Relaxed structures: amorphous Ta67Cu33

A learned potential made each cell by melting and quenching, and DFT then relaxed it at 0 K.

A cell of the glass, with its volume free (33 Cu and 67 Ta atoms), relaxed in r2SCAN:
100
Lattice="11.7643 0 0 0 11.7643 0 0 0 11.7643" pbc="T T T"
Cu 1.341 0.667 0.012
Ta 4.99 9.372 0.014
Ta 0.37 6.653 0.136
Cu 9.26 3.053 0.162
Ta 4.193 4.484 0.511
Ta 9.158 5.598 0.46
Ta 1.642 9.57 0.486
Cu 6.089 6.454 0.686
Ta 8.058 10.347 0.663
Ta 3.319 7.342 0.95
Cu 11.257 4.091 1.074
Ta 10.06 8.321 1.106
Ta 3.587 11.621 1.082
Ta 8.228 1.211 1.598
Ta 5.246 2.057 1.577
Ta 11.071 1.492 1.692
Ta 6.811 4.328 1.926
Ta 1.881 5.115 1.874
Ta 2.391 2.274 1.983
Cu 5.999 8.451 2.325
Ta 6.032 11.148 2.458
Cu 4.868 6.033 2.616
Ta 0.841 8.136 2.717
Ta 1.389 11.37 2.706
Ta 8.122 6.85 2.76
Ta 10.944 5.925 2.874
Ta 10.519 10.722 2.91
Ta 3.496 9.482 3.132
Cu 0.319 3.22 3.181
Ta 9.182 3.816 3.159
Ta 4.285 3.745 3.513
Cu 2.825 6.852 3.769
Ta 8.104 10.02 3.761
Ta 4.229 0.737 3.892
Ta 6.83 2.221 3.867
Ta 10.141 8.244 4.317
Cu 1.554 4.911 4.391
Ta 9.408 1.212 4.478
Cu 5.121 7.243 4.466
Ta 6.639 4.993 4.777
Ta 0.217 0.846 4.955
Ta 5.458 9.62 5.041
Ta 2.389 2.528 5.145
Cu 9.39 5.74 5.178
Cu 7.581 7.563 5.226
Ta 0.641 9.677 5.177
Cu 6.923 0.109 5.254
Ta 11.053 3.698 5.344
Ta 2.793 11.177 5.623
Ta 3.825 5.135 5.776
Ta 0.416 6.798 5.795
Ta 5.213 2.43 6.095
Ta 3.069 8.245 6.079
Ta 8.267 3.207 6.224
Ta 10.015 10.761 6.27
Cu 1.394 4.656 6.842
Ta 7.458 9.598 6.898
Ta 5.598 6.916 6.955
Ta 9.821 7.906 7.104
Ta 5.158 11.465 7.208
Cu 1.051 2.357 7.301
Ta 10.398 1.821 7.394
Ta 8.046 5.759 7.435
Cu 0.641 11.61 7.383
Ta 7.953 0.579 7.622
Cu 5.939 4.298 7.743
Cu 3.054 1.054 7.831
Cu 3.393 3.403 7.793
Ta 10.58 4.907 7.757
Cu 2.536 10.233 7.916
Ta 0.399 8.862 7.974
Ta 3.075 6.29 8.161
Ta 4.776 9.004 8.373
Cu 7.341 7.864 8.781
Ta 5.812 1.741 8.968
Cu 0.579 6.412 9.135
Cu 10.703 11.715 9.101
Ta 8.632 3.419 9.16
Cu 1.339 3.934 9.17
Cu 1.282 1.384 9.483
Ta 9.301 9.666 9.554
Ta 6.665 10.515 9.586
Cu 4.543 4.345 9.659
Ta 9.71 6.777 9.777
Cu 1.029 10.714 9.833
Cu 7.231 5.589 10.049
Ta 2.483 8.268 10.027
Ta 3.669 11.242 9.952
Ta 4.952 6.9 10.128
Ta 8.566 0.852 10.447
Cu 11.004 4.484 10.415
Cu 11.542 8.703 10.492
Cu 11.034 1.996 10.641
Cu 2.456 5.547 10.692
Ta 3.612 2.132 10.847
Ta 6.618 3.241 11.128
Ta 7.606 7.996 11.292
Ta 5.974 0.39 11.479
Cu 1.352 3.335 11.534
Ta 10.792 11.054 11.743

A cell of the glass, with its volume free (33 Cu and 67 Ta atoms), relaxed in r2SCAN:
100
Lattice="11.7649 0 0 0 11.7649 0 0 0 11.7649" pbc="T T T"
Ta 6.398 5.875 0.061
Cu 4.487 7.584 0.16
Ta 0.831 11.257 0.27
Ta 8.649 3.899 0.499
Ta 11.259 5.428 0.57
Ta 8.138 10.049 0.738
Ta 6.942 0.827 0.881
Ta 1.992 6.856 0.895
Cu 4.234 1.062 1.031
Ta 2.192 4.041 1.023
Ta 8.945 7.037 1.026
Ta 5.52 3.338 1.249
Cu 1.888 1.475 1.344
Cu 3.054 10.944 1.62
Ta 9.893 0.908 1.657
Ta 4.32 5.752 2.209
Ta 6.428 8.02 2.158
Cu 3.744 8.522 2.215
Cu 1.399 9.254 2.195
Ta 10.738 10.21 2.19
Cu 0.259 2.847 2.526
Ta 7.199 5.326 2.66
Ta 11.252 7.464 2.733
Ta 5.502 10.487 2.736
Ta 7.854 2.608 2.931
Ta 10.066 4.647 2.919
Cu 1.096 5.327 3.01
Cu 8.797 9.059 3.129
Ta 3.08 2.725 3.177
Ta 0.879 0.178 3.354
Ta 5.404 1.194 3.504
Ta 7.955 11.492 3.486
Cu 2.947 10.239 3.91
Ta 2.188 7.57 4.183
Ta 10.232 2.086 4.331
Ta 5.501 3.734 4.257
Ta 8.671 6.948 4.305
Cu 3.152 5.067 4.374
Cu 4.675 8.679 4.562
Cu 0.555 9.503 4.676
Cu 0.84 3.631 4.795
Cu 7.066 9.111 4.776
Cu 3.077 0.578 5.012
Ta 5.808 6.396 5.012
Ta 10.273 11.318 5.017
Ta 8.352 4.454 5.188
Ta 11.253 6.144 5.153
Ta 7.642 1.719 5.616
Cu 3.013 2.862 5.727
Ta 5.388 11.045 5.797
Ta 9.961 8.734 5.922
Ta 0.654 1.28 6.104
Cu 4.989 1.826 6.161
Cu 1.75 5.555 6.169
Cu 7.909 10.822 6.436
Ta 2.815 10.041 6.547
Cu 4.041 4.857 6.57
Ta 10.707 3.543 6.698
Ta 3.705 7.42 6.659
Cu 6.138 3.911 6.771
Cu 7.434 6.252 7.009
Ta 1.015 7.899 7.14
Ta 6.175 8.531 7.26
Ta 0.12 10.659 7.255
Ta 9.876 6.173 7.424
Ta 9.616 1.065 7.62
Ta 1.655 3.325 7.771
Ta 3.058 0.751 7.897
Ta 8.226 3.638 7.948
Ta 6.561 1.131 8.059
Cu 0.388 5.565 8.146
Cu 9.496 10.335 8.147
Cu 8.498 8.229 8.25
Cu 2.817 5.725 8.533
Ta 4.317 3.188 8.608
Ta 4.915 10.502 8.712
Ta 5.56 5.885 8.759
Cu 11.048 8.644 8.904
Ta 0.179 1.324 9.137
Ta 3.871 8.035 9.407
Ta 1.579 10.055 9.403
Ta 10.252 3.793 9.67
Ta 7.485 10.832 9.779
Ta 8.386 6.006 9.919
Cu 10.893 6.511 10.033
Cu 1.417 7.272 9.981
Ta 6.718 3.558 10.258
Ta 1.183 4.441 10.32
Ta 5.287 1.188 10.383
Ta 8.692 1.507 10.391
Ta 6.669 8.301 10.35
Cu 9.252 8.601 10.542
Ta 2.498 2.026 10.59
Ta 10.362 11.123 10.682
Cu 3.216 11.379 10.769
Ta 3.955 4.95 10.894
Cu 2.574 9.162 11.642
Ta 11.524 2.379 11.734
Ta 11.581 8.556 11.727
Ta 5.267 10.186 11.739

A cell of the glass, with its volume free (33 Cu and 67 Ta atoms), relaxed in r2SCAN:
100
Lattice="11.7756 0 0 0 11.7756 0 0 0 11.7756" pbc="T T T"
Ta 10.965 2.807 0.05
Ta 6.423 8.005 0.119
Ta 2.224 6.538 0.18
Cu 4.462 5.542 0.443
Ta 11.165 9.85 0.732
Ta 3.634 0.329 0.869
Ta 5.81 3.234 0.974
Cu 10.353 5.338 1.017
Ta 3.972 8.986 1.011
Cu 5.969 10.591 1.013
Cu 8.406 4.144 1.179
Ta 8.316 1.618 1.278
Cu 0.777 4.53 1.34
Ta 8.478 10.61 1.595
Cu 1.298 8.366 1.75
Ta 10.898 0.494 1.878
Ta 9.057 7.806 1.925
Ta 6.726 5.832 2.043
Ta 1.544 2.034 2.204
Cu 2.961 4.623 2.326
Ta 1.642 10.848 2.383
Cu 4.326 6.706 2.454
Cu 6.239 8.614 2.612
Cu 4.121 2.495 2.742
Ta 10.397 3.009 2.72
Ta 11.595 6.687 2.822
Ta 6.144 0.713 2.908
Cu 4.541 10.422 3.098
Cu 3.127 8.449 3.324
Ta 7.405 3.147 3.532
Ta 9.314 5.419 3.636
Ta 10.809 10.121 3.63
Cu 4.975 4.653 3.701
Cu 3.287 0.516 3.859
Ta 8.966 0.604 4.004
Ta 0.776 4.147 4.026
Cu 8.244 9.666 4.126
Cu 2.398 6.275 4.178
Cu 7.477 7.239 4.155
Ta 0.139 1.067 4.577
Ta 0.976 8.411 4.63
Cu 2.487 2.536 4.839
Cu 5.971 9.415 4.863
Ta 10.043 7.854 4.998
Ta 4.875 7.121 5.067
Cu 5.242 11.633 5.35
Ta 4.947 2.498 5.403
Ta 9.828 3.241 5.387
Ta 3.231 9.805 5.412
Ta 6.86 4.891 5.642
Ta 0.096 5.916 5.925
Ta 7.365 1.697 5.999
Cu 0.595 10.64 6.025
Ta 3.481 4.771 6.093
Cu 9.301 5.789 6.29
Ta 2.83 0.465 6.517
Ta 7.541 7.814 6.617
Cu 10.067 9.831 6.593
Ta 7.452 10.745 6.577
Ta 10.041 0.674 6.693
Ta 0.551 2.951 6.703
Ta 2.76 7.275 7.046
Cu 0.25 8.437 7.149
Ta 5.029 9.203 7.427
Cu 8.663 3.128 7.693
Ta 5.341 6.269 7.729
Ta 3.201 2.717 7.872
Cu 10.654 4.593 7.914
Ta 5.237 0.457 7.985
Ta 5.96 3.423 8.018
Cu 1.301 4.932 8.095
Ta 0.676 0.471 8.214
Ta 2.429 9.907 8.343
Ta 7.995 5.441 8.454
Ta 9.96 7.452 8.592
Cu 8.871 10.052 8.621
Ta 7.821 0.808 8.775
Ta 10.481 2.085 9.198
Ta 6.957 8.042 9.246
Ta 1.175 7.317 9.308
Ta 3.353 5.031 9.49
Ta 11.37 9.858 9.519
Cu 1.211 2.75 9.64
Ta 3.11 0.661 9.81
Ta 4.008 7.721 9.927
Cu 4.882 2.789 10.205
Cu 10.244 4.859 10.196
Ta 6.012 5.386 10.379
Ta 4.706 10.31 10.36
Cu 7.232 10.55 10.394
Ta 8.043 3.148 10.478
Cu 0.808 4.88 10.619
Ta 9.611 0.142 10.993
Ta 9.062 8.972 10.991
Ta 8.456 6.281 11.2
Ta 1.948 9.578 11.158
Ta 6.212 0.941 11.264
Ta 0.815 0.498 11.363
Ta 11.29 7.323 11.406
Ta 2.802 3.18 11.74

A cell of the glass, with its volume free (33 Cu and 67 Ta atoms), relaxed in r2SCAN:
100
Lattice="11.7675 0 0 0 11.7675 0 0 0 11.7675" pbc="T T T"
Ta 3.925 5.806 0.098
Ta 1.453 7.967 0.063
Cu 3.845 9.195 0.078
Cu 6.1 10.346 0.061
Ta 3.971 0.266 0.281
Cu 8.159 11.701 0.46
Ta 5.293 2.945 0.652
Ta 9.619 4.787 0.782
Ta 5.889 7.745 0.832
Ta 1.003 5.516 1.134
Ta 11.299 10.318 1.088
Cu 1.03 0.815 1.179
Ta 10.44 7.619 1.356
Cu 10.391 2.355 1.694
Cu 0.903 3.024 1.713
Ta 7.892 9.381 1.901
Ta 2.295 10.386 1.888
Ta 6.348 0.661 2.166
Ta 7.993 6.511 2.21
Ta 7.671 3.295 2.424
Ta 5.598 5.294 2.366
Ta 3.365 7.209 2.363
Ta 3.134 4.099 2.512
Ta 9.21 0.215 2.686
Ta 3.273 1.199 2.739
Ta 4.931 10.04 2.667
Cu 11.119 4.416 2.927
Ta 0.841 8.507 3.083
Ta 0.168 0.043 3.556
Ta 10.112 9.456 3.723
Cu 10.591 6.667 3.811
Cu 1.155 2.652 3.981
Cu 9.053 4.848 4.035
Ta 1.351 5.794 4.032
Ta 5.822 7.78 3.988
Ta 5.385 2.88 4.108
Ta 10.04 2.438 4.319
Cu 5.172 0.238 4.469
Cu 7.553 1.337 4.481
Cu 8.41 7.657 4.541
Ta 7.433 10.333 4.519
Ta 3.981 5.443 4.806
Ta 2.985 8.147 4.91
Ta 2.738 10.956 4.889
Ta 6.729 5.484 5.089
Cu 11.345 4.511 5.393
Ta 9.708 0.006 5.473
Ta 0.358 10.089 5.829
Ta 3.265 1.741 5.929
Cu 1.898 3.909 5.934
Ta 5.151 9.782 5.948
Ta 0.171 7.29 6.013
Ta 0.305 1.513 6.119
Ta 7.672 3.352 6.31
Ta 9.312 5.851 6.374
Ta 9.766 8.937 6.494
Ta 6.048 1.124 6.73
Cu 10.134 3.142 6.964
Ta 4.86 3.779 6.99
Ta 4.92 6.966 7.028
Ta 7.308 8.09 6.991
Ta 2.42 6.007 7.346
Ta 2.675 9.143 7.408
Cu 7.782 10.697 7.357
Cu 8.665 1.323 7.541
Cu 3.988 11.472 7.481
Cu 10.508 11.228 7.758
Ta 1.445 11.745 8.009
Ta 11.635 4.902 8.082
Ta 7.047 5.468 8.205
Ta 1.929 3.038 8.531
Cu 5.251 9.231 8.51
Cu 9.641 6.97 8.566
Ta 0.559 7.905 8.71
Ta 11.046 1.711 8.944
Cu 6.061 11.505 8.947
Cu 9.374 9.346 8.995
Ta 6.741 2.778 9.15
Ta 4.168 1.672 9.334
Ta 9.179 4.215 9.444
Ta 4.466 4.672 9.523
Ta 3.397 7.656 9.589
Ta 8.651 0.076 9.735
Cu 3.821 10.724 9.796
Cu 5.938 7.112 9.905
Cu 7.151 9.388 9.88
Cu 11.251 10.898 9.975
Ta 1.777 5.498 10.108
Cu 1.686 9.884 10.202
Ta 1.54 0.798 10.536
Ta 11.011 6.187 10.656
Cu 10.979 8.715 10.737
Cu 6.309 0.909 11.014
Ta 11.634 3.398 10.955
Ta 8.441 7.266 11.042
Ta 6.961 4.961 11.418
Cu 9.093 9.805 11.402
Ta 2.682 3.102 11.512
Cu 10.574 0.838 11.57
Ta 8.429 2.437 11.559

A cell of the glass, with its volume free (33 Cu and 67 Ta atoms), relaxed in r2SCAN:
100
Lattice="11.7644 0 0 0 11.7644 0 0 0 11.7644" pbc="T T T"
Ta 8.899 2.331 0.243
Ta 4.411 5.607 0.226
Ta 2.142 7.733 0.269
Ta 1.87 1.487 0.545
Ta 11.629 6.063 0.629
Ta 6.184 10.686 0.875
Ta 6.795 6.423 0.953
Ta 9.191 4.68 1.112
Cu 3.611 9.893 1.205
Cu 5.013 1.339 1.301
Ta 1.068 10.527 1.284
Ta 6.517 3.529 1.545
Ta 9.289 7.283 1.524
Ta 0.063 3.379 1.619
Ta 10.627 0.557 1.88
Cu 4.475 7.707 1.877
Ta 9.366 9.998 1.928
Ta 3.388 3.302 2.129
Cu 7.059 8.651 2.065
Cu 11.687 8.051 2.226
Cu 3.279 0.209 2.284
Ta 7.619 0.806 2.308
Ta 2.064 5.844 2.502
Cu 2.264 8.509 2.786
Ta 5.025 5.417 3.099
Cu 5.022 9.628 3.248
Ta 9.234 2.806 3.319
Ta 0.973 1.095 3.355
Ta 10.814 5.413 3.521
Ta 7.861 5.473 3.666
Cu 5.309 0.308 3.772
Ta 0.063 10.13 3.793
Cu 0.975 3.532 4.028
Cu 6.314 7.58 3.96
Ta 9.46 8.215 4.053
Ta 7.364 10.282 4.148
Cu 3.256 1.737 4.34
Ta 6.188 3.139 4.303
Ta 2.879 10.447 4.318
Ta 9.793 0.066 4.599
Ta 3.076 4.6 4.798
Ta 0.838 7.42 4.78
Ta 3.847 7.619 4.827
Ta 7.404 1.039 5.43
Cu 11.094 2.238 5.452
Cu 0.997 11.573 5.682
Cu 4.916 1.561 5.983
Ta 8.683 3.919 5.97
Ta 5.824 5.542 5.987
Ta 9.691 6.462 6.013
Ta 5.38 10.047 6.089
Ta 0.355 4.827 6.163
Ta 7.418 8.049 6.192
Ta 10.645 9.342 6.221
Cu 3.342 11.677 6.511
Ta 1.779 2.147 6.606
Ta 2.191 9.146 6.716
Cu 4.087 3.621 6.856
Ta 2.765 6.237 6.95
Ta 8.265 10.668 7.008
Cu 9.268 1.639 7.105
Cu 0.201 7.247 7.291
Ta 11.284 0.106 7.565
Cu 6.001 0.305 7.693
Ta 6.55 2.992 7.74
Ta 4.912 7.687 7.783
Cu 11.222 2.966 7.875
Cu 10.453 5.336 8.232
Ta 7.572 5.795 8.173
Cu 1.996 11.308 8.394
Ta 9.673 8.003 8.535
Cu 4.153 10.225 8.493
Ta 3.95 1.622 8.602
Ta 1.868 4.222 8.562
Cu 0.194 9.354 8.597
Cu 7.089 8.612 8.691
Ta 4.744 4.973 8.895
Cu 8.039 0.776 8.959
Ta 8.88 3.393 9.185
Cu 9.721 10.458 9.268
Cu 10.261 1.243 9.487
Ta 1.325 1.82 9.524
Ta 0.483 6.697 9.747
Cu 3.113 6.775 9.711
Ta 6.374 10.712 9.798
Cu 2.254 9.211 9.882
Cu 6.268 6.813 10.181
Ta 11.235 3.974 10.488
Ta 0.405 11.139 10.478
Ta 9.297 6.254 10.579
Ta 6.859 4.317 10.7
Ta 6.413 1.454 10.893
Ta 4.773 8.748 10.887
Ta 3.689 11.59 10.869
Ta 4.148 2.963 11.023
Ta 7.93 8.762 11.178
Ta 10.923 8.747 11.309
Ta 1.993 4.613 11.423
Ta 8.784 11.485 11.397
Cu 11.25 1.559 11.474

A cell of the glass, with its volume free (33 Cu and 67 Ta atoms), relaxed in r2SCAN:
100
Lattice="11.779 0 0 0 11.779 0 0 0 11.779" pbc="T T T"
Ta 9.972 11.257 0.237
Cu 6.377 6.807 0.279
Cu 7.537 8.934 0.32
Ta 3.612 6.656 0.413
Cu 3.098 3.844 0.539
Ta 7.609 4.381 0.452
Ta 9.603 6.936 0.507
Ta 10.263 4.177 0.784
Ta 4.341 11.651 0.834
Ta 5.469 2.359 0.956
Ta 2.811 9.179 1.063
Ta 1.112 11.274 1.223
Cu 10.953 9.019 1.306
Ta 11.376 1.709 1.362
Cu 0.962 4.347 1.363
Ta 8.356 1.561 1.591
Ta 0.927 7.068 1.845
Ta 6.993 11.032 2.015
Ta 5.496 8.547 2.109
Ta 5.217 5.564 2.252
Ta 2.58 1.872 2.384
Cu 8.438 8.926 2.554
Cu 10.88 5.47 2.829
Ta 8.016 6.203 2.826
Cu 2.566 5.207 2.884
Ta 10.303 10.972 2.933
Cu 9.416 3.534 3.098
Cu 4.223 3.495 3.233
Ta 6.892 3.614 3.233
Cu 0.212 3.34 3.437
Ta 0.961 9.417 3.421
Ta 3.529 10.828 3.366
Ta 5.535 1.08 3.509
Ta 3.169 7.694 3.678
Ta 10.453 7.765 3.684
Ta 0.898 0.522 3.999
Cu 6.139 10.017 4.203
Cu 5.745 7.093 4.316
Ta 10.131 1.491 4.444
Cu 2.238 3.565 4.746
Ta 0.763 5.948 4.858
Ta 8.254 11.251 4.956
Cu 3.179 1.296 5.098
Cu 3.953 5.428 5.131
Ta 8.111 8.046 5.134
Ta 9.647 5.138 5.196
Cu 5.047 2.996 5.31
Ta 7.581 2.108 5.473
Cu 4.577 9.054 5.496
Ta 11.138 10.471 5.53
Ta 6.852 4.966 5.741
Cu 1.121 8.329 5.753
Ta 2.511 10.517 5.782
Ta 11.622 3.151 6.04
Ta 5.289 0.085 6.21
Ta 10.553 7.728 6.488
Cu 0.791 0.759 6.737
Cu 6.657 9.829 6.673
Cu 3.306 3.039 6.897
Cu 1.983 5.001 6.904
Ta 5.934 7.336 6.928
Ta 3.172 7.401 7.092
Cu 8.928 9.807 7.117
Ta 10.042 0.579 7.21
Ta 8.75 3.365 7.58
Cu 4.555 5.035 7.565
Ta 8.546 6.444 7.595
Ta 5.716 2.556 7.733
Ta 11.267 5.077 7.825
Ta 3.017 0.634 7.946
Ta 7.565 0.458 8.017
Ta 1.372 10.016 8.132
Ta 4.337 9.699 8.206
Cu 1.471 2.842 8.282
Ta 0.747 7.309 8.35
Cu 10.739 9.483 8.507
Cu 10.977 2.595 8.614
Ta 6.86 4.921 8.886
Ta 7.17 9.325 9.16
Ta 2.576 5.22 9.485
Ta 5.076 7.061 9.473
Cu 10.232 7.254 9.469
Cu 9.513 11.188 9.478
Ta 5.3 0.189 9.557
Ta 0.316 0.533 9.947
Ta 3.654 2.437 9.939
Ta 9.55 4.753 10.024
Ta 2.607 8.099 10.086
Ta 7.007 2.474 10.23
Cu 7.849 7.015 10.221
Ta 2.754 10.972 10.432
Ta 9.646 1.898 10.698
Ta 0.6 3.392 10.672
Cu 9.384 9.077 10.693
Ta 0.291 9.386 10.785
Ta 5.148 4.612 10.977
Ta 0.373 6.165 11.047
Ta 5.103 9.375 11.117
Ta 7.368 11.503 11.136
Cu 2.114 1.541 11.737
